Relaxed point defects in BiCuP2Se6 (P-31c)

Each is one defect in a periodic cell, named by the atoms that it adds and removes. Nearby atoms may have rearranged, and its site needn't be the most stable one. Unless it was free, the lattice is the bulk crystal's, which may come from another functional.

One interstitial Cu atom (Bi6Cu7P12Se36, charge -1), loosely relaxed in r2SCAN+rVV10:
61
Lattice="9.8091 5.6633 0 0 11.3265 0 0 0 13.3082" pbc="T T T"
Se 5.93 13.302 1.002
Se 2.214 3.559 1.544
Se 5.241 5.94 1.521
Se 8.759 11.319 1.51
Se 9.092 14.965 1.503
Se 8.472 7.442 1.602
Se 5.557 9.621 1.658
Se 2.218 7.136 1.814
Se 1.461 11.331 2.028
P 0.068 7.431 2.23
P 6.392 7.632 2.246
P 3.024 12.923 2.309
Cu 5.101 11.993 2.726
Bi 6.495 14.991 2.934
Cu 2.617 5.12 3.363
Bi 3.12 9.361 3.438
Bi 9.75 9.374 3.386
Cu 7.288 10.934 3.394
Cu 9.587 6.314 3.638
P 3.027 1.92 4.503
P 6.44 7.513 4.516
P 9.739 13.125 4.489
Se 4.089 3.827 4.865
Se 7.594 12.936 4.918
Se 7.679 5.794 5.025
Se 4.436 11.546 4.987
Se 1.117 5.753 5.198
Se 4.39 7.27 5.156
Se 0.771 9.355 5.155
Se 7.315 9.407 5.232
Se 1.062 1.766 5.475
Se 8.668 11.067 8.088
Se 5.547 13.256 8.127
Se 8.6 15.234 8.061
Se 5.401 5.58 8.157
Se 2.171 11.126 8.158
Se 2.101 3.955 8.255
Se 2.525 7.488 8.334
Se 8.938 7.408 8.394
Se 5.469 9.699 8.397
P 6.538 3.791 8.737
P 0.037 3.715 8.881
P 3.348 9.435 8.937
Cu 6.878 11.449 9.663
Bi 0.002 7.565 9.842
Cu 0.591 0.364 9.963
Bi 3.289 1.904 9.998
Cu 3.803 6.003 10.024
Bi 6.561 7.536 10.094
P 6.531 15.085 10.991
P 9.8 9.499 11.141
P 3.2 9.494 11.18
Se 7.381 13.091 11.454
Se 4.411 4.057 11.569
Se 1.027 9.686 11.556
Se 7.775 5.386 11.71
Se 1.23 5.535 11.691
Se 7.679 9.735 11.683
Se 0.879 1.931 11.831
Se 4.098 7.614 11.893
Se 4.281 11.214 11.943

One interstitial Cu atom (Bi6Cu7P12Se36, charge -3), loosely relaxed in r2SCAN+rVV10:
61
Lattice="9.8091 5.6633 0 0 11.3265 0 0 0 13.3082" pbc="T T T"
Cu 8.204 13.868 0.725
Se 5.935 13.179 1.2
Se 8.337 7.839 1.34
Se 2.291 3.541 1.572
Se 5.124 6.038 1.553
Se 8.647 15.995 1.643
Se 5.412 9.678 1.687
Se 8.861 10.911 1.675
Se 2.178 7.081 1.79
Se 1.576 11.449 1.965
P 9.757 12.917 1.986
P 6.346 7.722 2.19
P 3.235 12.945 2.303
Bi 6.475 3.88 2.99
Cu 6.076 11.66 3.089
Bi 3.067 9.371 3.345
Cu 2.664 5.059 3.385
Bi 0.011 3.478 3.482
Cu 9.721 16.831 3.874
P 9.627 13.057 4.24
P 6.44 7.607 4.468
P 3.132 13.121 4.529
Se 7.516 12.949 4.817
Se 4.009 3.754 5.034
Se 4.516 11.437 4.992
Se 1.052 5.724 5.075
Se 7.622 5.861 5.067
Se 4.397 7.377 5.144
Se 0.728 9.219 5.127
Se 7.366 9.473 5.096
Se 1.211 1.419 5.535
Se 8.794 11.1 8
Se 2.229 11.139 8.138
Se 8.577 15.283 8.064
Se 2.168 3.893 8.191
Se 5.455 9.658 8.162
Se 5.291 5.432 8.276
Se 8.978 7.402 8.34
Se 2.614 7.467 8.304
Se 5.755 13.041 8.444
P 0.101 3.716 8.789
P 3.401 9.416 8.893
P 6.584 15.064 8.888
Cu 6.97 11.073 9.568
Bi 0.025 7.621 9.802
Cu 0.703 0.43 9.944
Bi 6.56 7.51 9.96
Bi 3.335 13.202 10.04
Cu 3.731 5.937 10.217
P 9.804 9.535 11.048
P 6.629 3.854 11.137
P 3.275 9.485 11.145
Se 7.639 9.798 11.513
Se 1.23 5.577 11.626
Se 1.094 9.71 11.556
Se 4.503 3.961 11.737
Se 0.835 1.984 11.826
Se 7.749 5.605 11.758
Se 7.699 13.317 11.78
Se 4.17 7.621 11.913
Se 4.377 11.204 11.919

One interstitial Cu atom (Bi6Cu7P12Se36, charge -2, atomic moments summing to 0.7 μB), loosely relaxed in r2SCAN+rVV10:
61
Lattice="9.8091 5.6633 0 0 11.3265 0 0 0 13.3082" pbc="T T T"
Cu 8.126 13.755 0.761
Se 5.823 13.426 1.301
Se 2.132 3.534 1.519
Se 8.404 7.726 1.464
Se 5.198 6.031 1.589
Se 8.851 11.022 1.646
Se 5.468 9.682 1.7
Se 2.235 7.095 1.77
Se 8.685 15.846 1.799
Se 1.606 11.359 1.908
P 0.013 7.322 1.985
P 6.387 7.73 2.248
P 3.171 12.969 2.17
Cu 6.23 11.768 3.001
Bi 6.446 3.947 3.219
Cu 2.634 5.075 3.285
Bi 3.133 9.366 3.377
Bi 9.774 9.239 3.537
Cu 9.745 16.935 3.797
P 9.677 13.133 4.263
P 3.145 13.132 4.405
P 6.457 7.635 4.531
Se 4.554 11.501 4.921
Se 7.574 12.962 4.858
Se 3.932 3.788 4.958
Se 1.103 5.805 5.064
Se 7.712 5.94 5.144
Se 0.768 9.284 5.139
Se 7.304 9.542 5.146
Se 4.414 7.322 5.178
Se 1.202 1.449 5.404
Se 8.82 11.121 8.014
Se 5.433 9.571 8.148
Se 2.223 11.113 8.144
Se 2.176 3.867 8.188
Se 5.361 5.411 8.245
Se 8.625 15.262 8.164
Se 2.549 7.44 8.337
Se 8.954 7.437 8.287
Se 5.714 13.053 8.42
P 0.102 3.712 8.79
P 3.376 9.394 8.913
P 6.599 15.035 8.913
Cu 6.908 11.05 9.474
Bi 0.051 7.561 9.882
Cu 0.593 11.622 9.867
Bi 6.576 7.498 9.977
Bi 3.302 13.188 10.047
Cu 3.768 5.941 10.11
P 9.796 9.49 11.047
P 6.581 3.825 11.164
P 3.273 9.468 11.17
Se 7.633 9.795 11.49
Se 1.105 9.684 11.599
Se 4.44 3.982 11.7
Se 1.246 5.499 11.654
Se 0.781 1.903 11.764
Se 7.757 5.54 11.77
Se 7.583 13.25 11.757
Se 4.174 7.594 11.888
Se 4.409 11.179 11.886

One interstitial P atom (Bi6Cu6P13Se36, charge +1), loosely relaxed in r2SCAN+rVV10:
61
Lattice="9.8091 5.6633 0 0 11.3265 0 0 0 13.3082" pbc="T T T"
P 4.084 12.814 0.592
Se 8.92 14.974 1.431
Se 5.258 5.874 1.49
Se 8.825 11.336 1.533
Se 6.034 12.879 1.546
Se 5.518 9.533 1.575
Se 2.115 3.93 1.7
Se 8.514 7.433 1.728
Se 2.177 7.296 1.763
Se 1.46 11.478 1.897
P 2.773 1.919 2.215
P 0.018 7.49 2.194
P 6.371 7.597 2.192
Bi 6.494 3.837 3.244
Bi 3.089 9.497 3.388
Cu 6.278 11.135 3.369
Bi 9.674 9.493 3.53
Cu 2.734 5.579 3.614
Cu 9.432 5.981 3.583
P 9.658 13.267 4.44
P 3.169 1.964 4.451
P 6.307 7.601 4.451
Se 4.087 3.911 4.929
Se 0.664 9.573 4.999
Se 4.452 11.592 4.999
Se 7.559 13.028 4.975
Se 7.538 5.897 5.138
Se 4.226 7.355 5.07
Se 7.206 9.52 5.076
Se 1.173 1.783 5.339
Se 0.987 5.91 5.273
Se 5.45 9.363 8.043
Se 2.257 11.096 8.024
Se 5.741 13.215 8.068
Se 8.66 15.319 8.139
Se 2.105 4.039 8.185
Se 2.407 7.425 8.215
Se 5.327 5.506 8.29
Se 8.54 11.074 8.349
Se 9.058 7.399 8.383
P 3.357 9.316 8.719
P 6.598 15.08 8.787
P 0.078 3.737 8.897
Bi 3.425 13.207 9.772
Bi 0.017 7.575 9.925
Cu 6.698 10.48 9.886
Cu 0.764 11.691 9.853
Cu 3.642 5.684 10.122
Bi 6.669 7.414 10.056
P 3.359 9.425 10.959
P 6.629 15.02 11.053
P 0.166 3.773 11.155
Se 4.759 11.101 11.359
Se 1.249 9.771 11.516
Se 1.357 5.552 11.636
Se 7.438 13.087 11.613
Se 4.499 3.88 11.655
Se 7.847 5.364 11.739
Se 1.116 1.891 11.777
Se 4.158 7.546 11.75
Se 7.882 9.499 11.833

One interstitial P atom (Bi6Cu6P13Se36, charge +3), loosely relaxed in r2SCAN+rVV10:
61
Lattice="9.8091 5.6633 0 0 11.3265 0 0 0 13.3082" pbc="T T T"
Se 2.393 3.815 1.513
Se 2.117 11.421 1.496
Se 8.825 15.068 1.483
Se 5.269 5.808 1.638
Se 2.147 7.36 1.579
Se 5.794 9.427 1.558
Se 8.566 11.49 1.6
Se 5.383 12.967 1.611
Se 8.761 7.214 1.86
P 3.269 1.911 2.13
P 0.032 7.502 2.136
P 6.538 7.478 2.214
Cu 2.865 5.517 3.32
Cu 6.192 11.231 3.35
Bi 6.423 3.749 3.414
Bi 0.033 3.843 3.403
Bi 3.331 9.379 3.362
Cu 9.23 5.328 3.569
P 3.218 1.868 4.422
P 9.773 13.271 4.406
P 6.513 7.564 4.48
Se 0.885 9.554 4.927
Se 4.092 3.818 5.018
Se 7.43 9.482 5.044
Se 1.162 1.696 5.089
Se 1.213 5.902 5.083
Se 4.419 7.397 5.101
Se 4.484 11.514 5.094
Se 7.723 13 5.081
Se 7.576 5.774 5.236
Se 2.239 11.201 8.052
Se 2.067 3.993 8.196
Se 5.333 5.486 8.196
Se 8.58 11.091 8.227
Se 5.722 13.184 8.242
Se 8.662 15.291 8.215
Se 2.389 7.504 8.293
Se 5.397 9.606 8.263
Se 8.907 7.44 8.368
P 0.03 3.72 8.897
P 3.292 9.429 8.856
P 6.595 15.122 8.853
Cu 0.595 0.386 9.702
Cu 3.637 5.816 9.947
Bi 9.741 13.115 9.897
Bi 3.386 13.266 9.855
Bi 6.485 7.586 9.964
Cu 6.908 11.437 10.009
P 3.282 9.542 11.129
P 6.53 15.075 11.14
P 9.786 9.479 11.167
Se 1.004 9.822 11.416
Se 4.414 4.037 11.656
Se 1.229 5.505 11.705
Se 7.676 9.603 11.743
Se 4.536 11.221 11.687
Se 1.031 1.934 11.796
Se 4.004 7.592 11.786
Se 7.394 13.168 11.78
Se 7.65 5.539 11.867
P 0.05 11.26 13.267

One interstitial P atom (Bi6Cu6P13Se36, charge -3), loosely relaxed in r2SCAN+rVV10:
61
Lattice="9.8091 5.6633 0 0 11.3265 0 0 0 13.3082" pbc="T T T"
Se 2.493 7.173 1.005
Se 2.566 11.7 1.061
Se 8.514 7.837 1.526
Se 5.288 9.343 1.564
Se 0.069 10.341 1.571
Se 5.654 5.654 1.654
Se 5.452 13.431 1.676
Se 2.3 3.954 1.846
P 8.218 14.472 1.773
Se 8.4 11.182 2.058
P 3.303 2.01 2.242
P 6.448 7.59 2.241
P 9.56 13.013 2.581
Bi 2.453 9.232 2.757
Cu 6.048 11.316 2.806
Cu 2.694 6.163 3.164
Cu 9.368 6.296 3.181
Bi 9.786 9.373 3.694
Bi 6.49 3.801 3.772
P 6.423 7.523 4.505
P 3.26 12.961 4.47
Se 4.497 11.213 4.739
P 9.503 13.11 4.776
Se 1.163 1.2 4.97
Se 4.335 7.126 4.978
Se 7.909 5.924 5.052
Se 1.245 5.822 5.183
Se 7.239 9.416 5.216
Se 0.64 9.328 5.297
Se 3.856 3.496 5.363
Se 7.487 12.855 5.554
Se 5.43 5.344 8.036
Se 5.353 9.407 8.009
Se 2.177 11.053 8.123
Se 8.659 11.095 8.231
Se 2.099 3.97 8.306
Se 9.088 7.408 8.277
Se 8.654 15.174 8.288
Se 2.37 7.34 8.363
Se 5.628 13.039 8.357
P 3.332 9.295 8.784
P 0.039 3.694 8.924
P 6.575 14.975 8.869
Cu 3.915 5.973 9.849
Bi 6.547 7.462 9.862
Cu 0.567 11.54 9.935
Bi 3.23 1.871 9.981
Cu 6.942 11.522 9.954
Bi 0.026 7.447 10.101
P 3.375 9.402 11.021
P 6.478 3.758 11.128
P 9.721 9.405 11.165
Se 4.655 11.1 11.501
Se 4.317 4.058 11.583
Se 1.252 9.642 11.605
Se 7.567 9.576 11.589
Se 7.735 5.424 11.716
Se 4.261 7.511 11.742
Se 0.8 1.845 11.847
Se 7.326 13.174 11.819
Se 0.989 5.444 12.025

One interstitial Se atom (Bi6Cu6P12Se37, charge +2), loosely relaxed in r2SCAN+rVV10:
61
Lattice="9.8091 5.6633 0 0 11.3265 0 0 0 13.3082" pbc="T T T"
Se 7.301 14.33 0.501
Se 2.326 3.682 1.519
Se 8.571 7.478 1.478
Se 8.705 11.491 1.502
Se 5.293 5.925 1.586
Se 9.244 15.14 1.559
Se 5.616 9.59 1.674
Se 2.316 7.162 1.848
Se 1.827 11.366 1.823
Se 5.228 12.847 1.751
P 6.489 7.627 2.183
P 0.154 7.391 2.266
P 3.109 13.112 2.283
Bi 9.712 9.473 3.306
Bi 6.41 3.849 3.401
Cu 9.739 6.365 3.362
Cu 2.607 5.263 3.459
Bi 3.251 9.371 3.49
Cu 6.125 11.117 3.655
P 6.537 7.562 4.445
P 3.171 1.925 4.516
P 9.729 13.167 4.496
Se 7.872 5.84 4.919
Se 4.074 3.936 4.967
Se 7.579 12.937 4.96
Se 0.809 9.39 5.113
Se 7.406 9.477 5.087
Se 1.108 1.853 5.249
Se 1.03 5.744 5.235
Se 4.516 7.297 5.173
Se 4.328 11.549 5.272
Se 5.451 5.529 7.957
Se 8.651 15.171 8.035
Se 8.979 7.604 8.102
Se 8.682 11.262 8.137
Se 2.136 4.046 8.212
Se 5.299 9.773 8.179
Se 2.501 7.49 8.345
Se 5.569 13.147 8.29
Se 1.86 11.142 8.434
P 6.584 15.103 8.646
P 0.036 3.825 8.762
P 3.257 9.502 8.958
Cu 6.657 11.379 9.672
Cu 3.954 6.062 9.835
Bi 6.628 7.616 9.789
Bi 0.144 7.523 9.919
Bi 3.155 1.953 10.015
Cu 0.255 10.913 10.293
P 6.493 3.926 10.851
P 9.755 9.494 11.027
P 3.366 9.455 11.21
Se 7.875 5.556 11.439
Se 4.396 4.188 11.476
Se 7.601 9.775 11.506
Se 7.257 13.205 11.487
Se 0.727 1.9 11.734
Se 1.197 5.478 11.704
Se 4.36 7.591 11.78
Se 4.452 11.252 11.77
Se 1.28 9.434 11.902

One interstitial Se atom (Bi6Cu6P12Se37, charge +4), loosely relaxed in r2SCAN+rVV10:
61
Lattice="9.8091 5.6633 0 0 11.3265 0 0 0 13.3082" pbc="T T T"
Se 7.005 14.834 0.458
Se 2.102 7.443 1.386
Se 8.573 11.506 1.394
Se 2.013 11.56 1.54
Se 9.043 15.232 1.475
Se 2.569 3.795 1.593
Se 5.787 9.452 1.598
Se 5.114 5.858 1.929
Se 8.639 7.132 1.859
P 0.004 7.474 2.029
Se 5.449 12.815 2.018
P 3.234 13.187 2.29
P 6.515 7.537 2.373
Bi 0.026 3.836 3.209
Bi 3.19 9.542 3.21
Cu 3.221 6.468 3.369
Cu 6.062 11.014 3.611
Bi 6.384 3.794 3.696
Cu 9.47 5.948 3.922
P 9.792 13.255 4.294
P 3.157 1.877 4.54
P 6.468 7.666 4.604
Se 1.341 5.917 4.843
Se 0.803 9.585 4.842
Se 7.464 9.592 5.056
Se 7.793 12.894 5.069
Se 1.041 1.871 5.181
Se 4.23 11.396 5.242
Se 4.11 3.733 5.276
Se 4.361 7.601 5.257
Se 7.53 5.913 5.398
Se 8.786 11.097 8.016
Se 8.578 15.215 7.985
Se 2.479 7.586 8.121
Se 2.198 3.853 8.241
Se 5.444 9.685 8.201
Se 5.212 5.46 8.261
Se 8.968 7.412 8.28
Se 2.098 11.225 8.283
Se 5.579 13.11 8.263
P 6.527 15.075 8.719
P 0.078 3.7 8.8
P 3.327 9.464 8.868
Cu 6.74 11.401 9.627
Bi 0.123 7.505 9.78
Cu 0.156 11.241 9.818
Bi 6.517 7.547 9.92
Cu 3.249 5.288 10.024
Bi 3.261 13.167 10.151
P 6.647 15.069 10.935
P 9.79 9.481 11.045
P 3.297 9.387 11.117
Se 8.018 5.456 11.426
Se 7.389 13.002 11.447
Se 7.62 9.803 11.477
Se 1.28 5.519 11.602
Se 1.133 9.646 11.557
Se 4.598 3.993 11.741
Se 4.102 7.426 11.666
Se 0.754 1.928 11.812
Se 4.485 11.07 11.804

Bi in place of one Cu atom (Bi7Cu5P12Se36, charge +2), relaxed in r2SCAN+rVV10:
60
Lattice="9.8091 5.6633 0 0 11.3265 0 0 0 13.3082" pbc="T T T"
Se 8.553 7.549 1.387
Se 2.238 11.454 1.412
Se 8.9 15.005 1.439
Se 2.42 3.752 1.471
Se 5.311 5.808 1.538
Se 5.562 9.434 1.487
Se 8.632 11.524 1.478
Se 2.175 7.242 1.704
Se 5.452 12.938 1.706
P 0.047 7.502 2.206
P 6.464 7.525 2.153
P 3.31 13.214 2.189
Bi 9.729 9.589 3.243
Bi 0.024 0.039 3.331
Bi 6.473 3.745 3.325
Cu 2.666 5.255 3.381
Bi 3.32 9.318 3.363
Cu 5.888 10.988 3.376
P 6.495 7.627 4.417
P 3.265 1.928 4.456
P 9.722 13.185 4.471
Se 7.364 9.584 4.944
Se 4.133 3.894 4.988
Se 4.452 7.398 5.135
Se 7.659 13.028 5.098
Se 1.189 1.935 5.223
Se 1.088 5.781 5.154
Se 7.586 5.868 5.205
Se 0.966 9.316 5.234
Se 4.377 11.524 5.194
Se 2.117 3.972 8.204
Se 5.381 9.665 8.221
Se 2.055 11.13 8.236
Se 8.651 11.163 8.164
Se 8.614 15.325 8.204
Se 5.291 5.476 8.267
Se 2.448 7.462 8.314
Se 8.957 7.481 8.292
Se 5.677 13.129 8.328
P 0.037 3.764 8.818
P 3.31 9.417 8.853
P 6.551 15.088 8.857
Cu 6.992 11.557 9.93
Bi 0.03 7.566 9.955
Bi 6.554 7.57 9.965
Cu 0.348 11.445 9.994
Bi 3.284 13.215 9.984
Cu 3.647 5.81 10.112
P 0.005 3.82 11.079
P 6.561 3.795 11.117
P 3.293 9.464 11.116
Se 7.679 9.722 11.607
Se 4.439 3.968 11.696
Se 1.271 5.514 11.653
Se 7.799 5.504 11.682
Se 1.17 9.662 11.679
Se 4.522 11.168 11.707
Se 0.831 1.896 11.753
Se 4.171 7.562 11.796
Se 7.438 13.21 11.764

Bi in place of one Cu atom (Bi7Cu5P12Se36, charge -2), relaxed in r2SCAN+rVV10:
60
Lattice="9.8091 5.6633 0 0 11.3265 0 0 0 13.3082" pbc="T T T"
Se 9.081 14.637 0.877
Se 8.932 11.243 1.3
Se 2.478 7.163 1.375
Se 8.486 7.499 1.371
Se 2.404 11.519 1.372
Se 5.528 9.371 1.541
Se 2.628 3.713 1.577
Se 5.435 5.62 1.881
P 0.294 7.351 1.992
Se 5.707 12.989 2.05
P 6.467 7.481 2.224
P 3.49 13.166 2.312
Bi 9.334 16.421 3.036
Bi 0.051 3.769 3.218
Bi 3.135 9.293 3.189
Cu 2.909 5.533 3.276
Cu 5.868 10.985 3.445
Bi 6.686 15.088 3.994
P 9.275 13.024 4.296
P 6.477 7.738 4.491
P 3.131 1.826 4.556
Se 1.042 5.778 4.917
Se 7.394 9.736 4.864
Se 1.019 1.523 5.015
Se 4.375 7.424 5.05
Se 0.747 9.127 4.977
Se 3.841 3.763 5.213
Se 4.229 11.352 5.2
Se 7.644 6.208 5.495
Se 7.562 13.152 5.9
Se 5.426 9.575 8.099
Se 2.132 11.199 8.148
Se 2.078 4.014 8.178
Se 8.679 11.23 8.194
Se 5.584 13.299 8.25
Se 5.316 5.601 8.264
Se 2.388 7.525 8.303
Se 9.01 7.532 8.408
Se 8.637 15.496 8.364
P 3.331 9.464 8.776
P 0.047 3.832 8.93
P 6.538 3.883 8.895
Cu 6.565 11.311 9.527
Bi 3.274 2.039 9.962
Cu 3.674 5.976 10.046
Cu 0.562 11.605 10.021
Bi 9.789 13.298 9.997
Bi 6.609 7.603 10.05
P 3.359 9.567 11.026
P 6.493 3.839 11.143
P 0.014 3.884 11.171
Se 4.661 11.244 11.534
Se 7.687 9.81 11.632
Se 7.283 13.189 11.631
Se 4.369 4.076 11.698
Se 1.286 5.603 11.663
Se 1.248 9.768 11.654
Se 7.69 5.529 11.833
Se 4.182 7.662 11.759
Se 0.836 1.986 11.893

Bi in place of one Cu atom (Bi7Cu5P12Se36, charge +1, atomic moments summing to 0.6 μB), relaxed in r2SCAN+rVV10:
60
Lattice="9.8091 5.6633 0 0 11.3265 0 0 0 13.3082" pbc="T T T"
Se 2.312 11.596 1.217
Se 8.552 7.489 1.395
Se 5.515 9.422 1.44
Se 2.431 3.851 1.527
Se 5.339 5.79 1.507
Se 8.63 11.504 1.507
Se 8.915 14.978 1.497
Se 5.488 12.993 1.727
Se 2.167 7.257 1.77
P 3.341 1.956 2.131
P 6.465 7.533 2.119
P 0.04 7.473 2.276
Bi 9.696 9.504 3.208
Bi 6.509 3.795 3.365
Bi 3.179 9.441 3.369
Cu 5.844 10.901 3.355
Bi 0.279 11.207 3.354
Cu 2.718 5.34 3.474
P 3.262 1.937 4.428
P 6.449 7.593 4.382
P 9.683 13.114 4.562
Se 7.317 9.565 4.894
Se 4.156 3.881 5.01
Se 4.386 7.337 5.046
Se 7.589 12.972 5.082
Se 1.192 1.926 5.19
Se 1.026 5.682 5.182
Se 7.62 5.912 5.193
Se 4.353 11.525 5.169
Se 0.893 9.17 5.451
Se 5.332 9.627 8.147
Se 2.112 3.962 8.18
Se 5.298 5.464 8.225
Se 8.649 11.179 8.166
Se 8.584 15.295 8.167
Se 8.965 7.492 8.281
Se 2.009 11.107 8.27
Se 5.661 13.112 8.33
Se 2.443 7.423 8.355
P 0.039 3.772 8.809
P 6.538 15.077 8.845
P 3.292 9.396 8.852
Bi 6.558 7.577 9.928
Cu 7.029 11.655 9.938
Bi 3.273 1.9 9.976
Bi 0.019 7.575 9.958
Cu 3.749 5.893 10.103
Cu 0.409 11.483 10.12
P 6.55 3.815 11.101
P 3.319 9.467 11.114
P 9.807 9.506 11.062
Se 1.258 5.531 11.649
Se 7.808 5.522 11.642
Se 7.669 9.744 11.57
Se 4.566 11.176 11.644
Se 4.423 3.991 11.673
Se 1.206 9.644 11.719
Se 0.845 1.946 11.789
Se 4.21 7.58 11.816
Se 7.43 13.251 11.796

Bi in place of one Cu atom (Bi7Cu5P12Se36, charge -1, atomic moments summing to 0.6 μB), loosely relaxed in r2SCAN+rVV10:
60
Lattice="9.8091 5.6633 0 0 11.3265 0 0 0 13.3082" pbc="T T T"
Se 9.237 14.776 0.948
Se 8.547 7.453 1.425
Se 8.779 11.376 1.383
Se 2.311 11.504 1.375
Se 5.551 9.346 1.483
Se 2.559 3.709 1.554
Se 2.425 7.039 1.634
Se 5.427 5.651 1.727
Se 5.62 12.932 1.92
P 0.227 7.405 2.034
P 6.487 7.454 2.187
P 3.433 13.156 2.257
Bi 3.204 9.319 3.208
Bi 9.807 9.475 3.238
Bi 9.42 16.522 3.218
Cu 5.806 10.904 3.372
Cu 2.697 5.266 3.475
Bi 6.71 15.103 3.737
P 9.459 13.149 4.424
P 3.168 1.892 4.515
P 6.452 7.69 4.467
Se 7.346 9.688 4.86
Se 4.36 7.417 5.039
Se 1.069 1.701 5.078
Se 0.947 5.748 5.103
Se 3.956 3.815 5.158
Se 0.904 9.207 5.154
Se 4.258 11.426 5.17
Se 7.567 6.121 5.481
Se 7.561 13.137 5.652
Se 5.429 9.547 8.08
Se 2.171 11.211 8.109
Se 2.078 4.017 8.191
Se 8.651 11.209 8.23
Se 5.617 13.267 8.249
Se 5.305 5.572 8.281
Se 2.385 7.528 8.276
Se 8.626 15.453 8.299
Se 8.985 7.527 8.384
P 3.338 9.453 8.756
P 0.043 3.825 8.919
P 6.548 3.856 8.889
Cu 6.558 11.306 9.542
Cu 0.604 0.378 9.925
Bi 3.273 2.021 9.962
Bi 9.801 13.305 9.998
Cu 3.667 5.957 10.055
Bi 6.601 7.581 10.054
P 3.346 9.557 11.004
P 6.516 3.827 11.146
P 0.025 3.88 11.165
Se 4.654 11.225 11.533
Se 1.227 9.825 11.557
Se 4.396 4.048 11.709
Se 1.284 5.6 11.677
Se 7.711 9.764 11.665
Se 7.331 13.21 11.694
Se 7.719 5.52 11.808
Se 4.124 7.644 11.764
Se 0.893 1.98 11.85

Bi in place of one P atom (Bi7Cu6P11Se36, charge -2), loosely relaxed in r2SCAN+rVV10:
60
Lattice="9.8091 5.6633 0 0 11.3265 0 0 0 13.3082" pbc="T T T"
Se 2.404 3.798 1.441
Se 2.078 7.472 1.498
Se 5.669 9.415 1.48
Se 2.128 11.535 1.484
Se 8.58 11.519 1.548
Se 8.852 15.126 1.487
Se 5.281 5.812 1.64
Se 5.428 13.041 1.621
Se 8.675 7.271 1.698
P 9.78 13.243 2.142
P 3.295 1.91 2.168
P 6.525 7.529 2.211
Cu 2.978 5.609 3.004
Bi 0.003 3.813 3.219
Bi 3.24 9.503 3.271
Cu 6.027 11.207 3.256
Bi 6.52 3.786 3.395
Cu 9.181 5.395 3.373
P 3.251 1.96 4.433
P 9.794 13.278 4.398
P 6.47 7.615 4.465
Se 1.317 5.932 4.928
Se 0.833 9.588 4.93
Se 7.366 9.596 4.883
Se 1.16 1.668 4.986
Se 4.083 3.9 5.007
Se 4.407 7.429 5.094
Se 4.447 11.555 5.098
Se 7.763 12.996 5.102
Se 7.659 5.91 5.205
Bi 9.749 9.479 7.398
Se 5.461 5.562 8.243
Se 5.393 9.544 8.153
Se 2.108 11.12 8.176
Se 5.549 13.271 8.174
Se 8.632 15.155 8.202
Se 2.409 7.435 8.327
Se 2.376 4.133 8.359
Se 8.95 7.147 8.476
Se 8.222 11.353 8.585
P 3.301 9.387 8.814
P 6.565 15.071 8.807
Bi 3.222 1.979 9.951
Cu 3.694 5.812 9.96
Cu 0.691 0.41 10.108
Bi 6.715 7.537 10.084
Bi 9.79 13.074 10.095
Cu 6.586 10.49 10.191
P 0.06 3.771 10.936
P 3.316 9.458 11.087
P 6.549 15.084 11.084
Se 1.211 9.761 11.638
Se 4.631 11.153 11.594
Se 4.427 4.04 11.661
Se 7.798 5.413 11.754
Se 4.098 7.531 11.766
Se 7.347 13.185 11.785
Se 1.047 1.972 11.927
Se 1.144 5.515 11.879
Se 7.829 9.4 11.973

Bi in place of one P atom (Bi7Cu6P11Se36, charge -1, atomic moments summing to 0.8 μB), loosely relaxed in r2SCAN+rVV10:
60
Lattice="9.8091 5.6633 0 0 11.3265 0 0 0 13.3082" pbc="T T T"
Se 2.378 3.771 1.439
Se 2.086 7.46 1.528
Se 5.648 9.394 1.451
Se 2.105 11.518 1.531
Se 8.858 15.09 1.459
Se 5.294 5.807 1.635
Se 8.585 11.5 1.589
Se 5.407 13.034 1.609
Se 8.682 7.281 1.694
P 3.283 1.895 2.181
P 6.533 7.526 2.21
P 9.786 13.222 2.17
Cu 2.967 5.598 2.951
Cu 5.984 11.124 3.174
Bi 0.013 3.791 3.252
Cu 9.13 5.314 3.294
Bi 3.247 9.497 3.308
Bi 6.531 3.773 3.383
P 3.267 1.967 4.443
P 9.805 13.286 4.423
P 6.487 7.614 4.466
Se 1.319 5.931 4.947
Se 0.841 9.598 4.939
Se 7.375 9.603 4.895
Se 4.092 3.92 4.977
Se 1.197 1.694 5.054
Se 4.43 7.401 5.097
Se 4.494 11.569 5.081
Se 7.779 13.032 5.135
Se 7.696 5.906 5.167
Bi 9.791 9.523 7.486
Se 5.405 9.516 8.145
Se 2.134 11.147 8.161
Se 5.588 13.315 8.184
Se 5.477 5.599 8.311
Se 2.345 7.511 8.264
Se 8.686 15.221 8.324
Se 2.479 4.162 8.363
Se 8.924 7.157 8.422
Se 8.211 11.428 8.542
P 3.305 9.409 8.794
P 6.584 15.113 8.874
Bi 3.274 1.976 9.95
Cu 3.497 5.85 9.896
Cu 0.49 11.6 10.042
Bi 6.724 7.544 10.126
Cu 6.609 10.532 10.149
Bi 9.781 13.083 10.125
P 0.071 3.771 10.912
P 3.316 9.46 11.053
P 6.547 15.086 11.142
Se 1.225 9.778 11.638
Se 4.644 11.128 11.599
Se 4.415 3.998 11.685
Se 4.083 7.494 11.7
Se 0.995 1.909 11.824
Se 7.774 5.424 11.828
Se 7.362 13.179 11.815
Se 1.18 5.47 11.875
Se 7.851 9.482 11.94
